Relaxed crystal structures

CaY2Pd3Al3 (Amm2), relaxed in r2SCAN+rVV10:
{"group": "Amm2", "cell": {"a": 4.023, "b": 12.347, "c": 7.166}, "sites": [["Ca", "2a", 0, 0, 0], ["Y", "4d", 0, 0.2086, 0.3762], ["Pd", "2a", 0, 0, 0.5878], ["Pd", "4e", 0.5, 0.1684, 0.0877], ["Al", "2b", 0.5, 0, 0.3499], ["Al", "4e", 0.5, 0.1193, 0.7002]]}

CaY3Ag4 (P4/mmm), relaxed in r2SCAN+rVV10:
{"group": "P4/mmm", "cell": {"a": 5.118, "c": 7.209}, "sites": [["Ca", "1a", 0, 0, 0], ["Y", "1b", 0, 0, 0.5], ["Y", "1c", 0.5, 0.5, 0], ["Y", "1d", 0.5, 0.5, 0.5], ["Ag", "4i", 0, 0.5, 0.2575]]}

Ca2YAu3 (Cmmm), relaxed in r2SCAN+rVV10:
{"group": "Cmmm", "cell": {"a": 5.047, "b": 15.32, "c": 3.548}, "sites": [["Ca", "4i", 0, 0.331, 0], ["Y", "2a", 0, 0, 0], ["Au", "2c", 0.5, 0, 0.5], ["Au", "4j", 0, 0.1575, 0.5]]}

Ca2YAu3 (Cmcm), relaxed in r2SCAN+rVV10:
{"group": "Cmcm", "cell": {"a": 11.558, "b": 10.926, "c": 4.613}, "sites": [["Y", "4c", 0, 0.1415, 0.25], ["Ca", "8g", 0.3304, 0.137, 0.25], ["Au", "4c", 0, 0.4145, 0.25], ["Au", "8g", 0.3443, 0.4165, 0.25]]}

CaY3Pt2 (Pmc21), relaxed in r2SCAN+rVV10:
{"group": "Pmc2_1", "cell": {"a": 4.767, "b": 8.747, "c": 7.212}, "sites": [["Ca", "2a", 0, 0.0819, 0], ["Y", "2a", 0, 0.3309, 0.3682], ["Y", "2b", 0.5, 0.1716, 0.66], ["Y", "2b", 0.5, 0.4216, 0.0254], ["Pt", "2a", 0, 0.353, 0.761], ["Pt", "2b", 0.5, 0.1632, 0.2662]]}

Ca2YAu3 (Cmcm), relaxed in r2SCAN+rVV10:
{"group": "Cmcm", "cell": {"a": 3.843, "b": 32.886, "c": 4.59}, "sites": [["Y", "4c", 0, 0.0453, 0.25], ["Ca", "4c", 0, 0.3806, 0.25], ["Ca", "4c", 0, 0.713, 0.25], ["Au", "4c", 0, 0.1374, 0.25], ["Au", "4c", 0, 0.4722, 0.25], ["Au", "4c", 0, 0.8064, 0.25]]}
